Relaxed surfaces of Pt6In2Ga2B (R-3m)

Miller indices refer to the conventional cell with roughly a = 5.5 Å, c = 20.8 Å. A slab's termination, or an adsorbate's site, needn't be the most stable one. Unless it was free, the lattice is the bulk crystal's, which may come from another functional.

A (0001) slab with C added as an adsorbate (2 B, 1 C, 4 Ga, 4 In and 12 Pt atoms), relaxed in RPBE with the first 17 atoms held:
23
Lattice="5.6516 0 0 -2.8258 4.8944 0 0 0 28.615" pbc="T T F"
Ga 0 0 5.991
Pt 1.432 0.827 8.086
Pt 4.219 0.827 8.086
Pt 2.826 3.24 8.086
In 0 3.263 8.105
B 0 0 9.475
In 2.826 1.631 10.604
Pt 0 1.644 10.997
Pt -1.402 4.072 10.997
Pt 1.402 4.072 10.997
Ga 0 0 13.026
Ga 0 3.263 13.089
Pt 0 1.619 15.118
Pt -1.424 4.085 15.118
Pt 1.424 4.085 15.118
In 2.826 1.631 15.511
B 0 3.263 16.64
Pt 3.593 0.072 17.674
In 0.728 0.054 17.932
Pt -0.528 2.546 18.635
Pt 2.307 2.511 18.822
C 3.731 1.283 19.43
Ga 0.907 4.173 20.291

A (0001) slab with C added as an adsorbate (2 B, 1 C, 4 Ga, 4 In and 12 Pt atoms), relaxed in RPBE with the first 17 atoms held:
23
Lattice="5.6516 0 0 -2.8258 4.8944 0 0 0 28.615" pbc="T T F"
Ga 0 0 5.991
Pt 1.432 0.827 8.086
Pt 4.219 0.827 8.086
Pt 2.826 3.24 8.086
In 0 3.263 8.105
B 0 0 9.475
In 2.826 1.631 10.604
Pt 0 1.644 10.997
Pt -1.402 4.072 10.997
Pt 1.402 4.072 10.997
Ga 0 0 13.026
Ga 0 3.263 13.089
Pt 0 1.619 15.118
Pt -1.424 4.085 15.118
Pt 1.424 4.085 15.118
In 2.826 1.631 15.511
B 0 3.263 16.64
In 2.973 4.407 17.7
Pt 4.48 1.825 17.78
Pt 1.557 2.109 18.295
Pt -0.045 4.409 18.603
C 3.113 1.386 19.314
Ga -1.324 2.819 20.4

A (0001) slab (2 B, 4 Ga, 4 In and 12 Pt atoms), relaxed in RPBE with the first 17 atoms held:
22
Lattice="5.6516 0 0 -2.8258 4.8944 0 0 0 28.615" pbc="T T F"
Ga 0 0 5.991
Pt 1.432 0.827 8.086
Pt 4.219 0.827 8.086
Pt 2.826 3.24 8.086
In 0 3.263 8.105
B 0 0 9.475
In 2.826 1.631 10.604
Pt 0 1.644 10.997
Pt -1.402 4.072 10.997
Pt 1.402 4.072 10.997
Ga 0 0 13.026
Ga 0 3.263 13.089
Pt 0 1.619 15.118
Pt -1.424 4.085 15.118
Pt 1.424 4.085 15.118
In 2.826 1.631 15.511
B 0 3.263 16.64
Pt 2.826 0.022 18.03
Pt 1.432 2.435 18.03
Pt 4.219 2.435 18.03
In -2.826 4.894 17.998
Ga -0.001 3.261 20.126

A (0001) slab with CH3 added as an adsorbate (2 B, 1 C, 4 Ga, 3 H, 4 In and 12 Pt atoms), relaxed in RPBE with the first 17 atoms held:
26
Lattice="5.6516 0 0 -2.8258 4.8944 0 0 0 28.615" pbc="T T F"
Ga 0 0 5.991
Pt 1.432 0.827 8.086
Pt 4.219 0.827 8.086
Pt 2.826 3.24 8.086
In 0 3.263 8.105
B 0 0 9.475
In 2.826 1.631 10.604
Pt 0 1.644 10.997
Pt -1.402 4.072 10.997
Pt 1.402 4.072 10.997
Ga 0 0 13.026
Ga 0 3.263 13.089
Pt 0 1.619 15.118
Pt -1.424 4.085 15.118
Pt 1.424 4.085 15.118
In 2.826 1.631 15.511
B 0 3.263 16.64
In 2.825 4.894 17.992
Pt 2.825 0.023 18.052
Pt 1.432 2.435 18.052
Pt 4.217 2.435 18.051
Ga -0.002 3.262 19.964
C -0.003 3.261 21.952
H -0.003 2.227 22.321
H -0.898 3.778 22.321
H 0.892 3.778 22.322
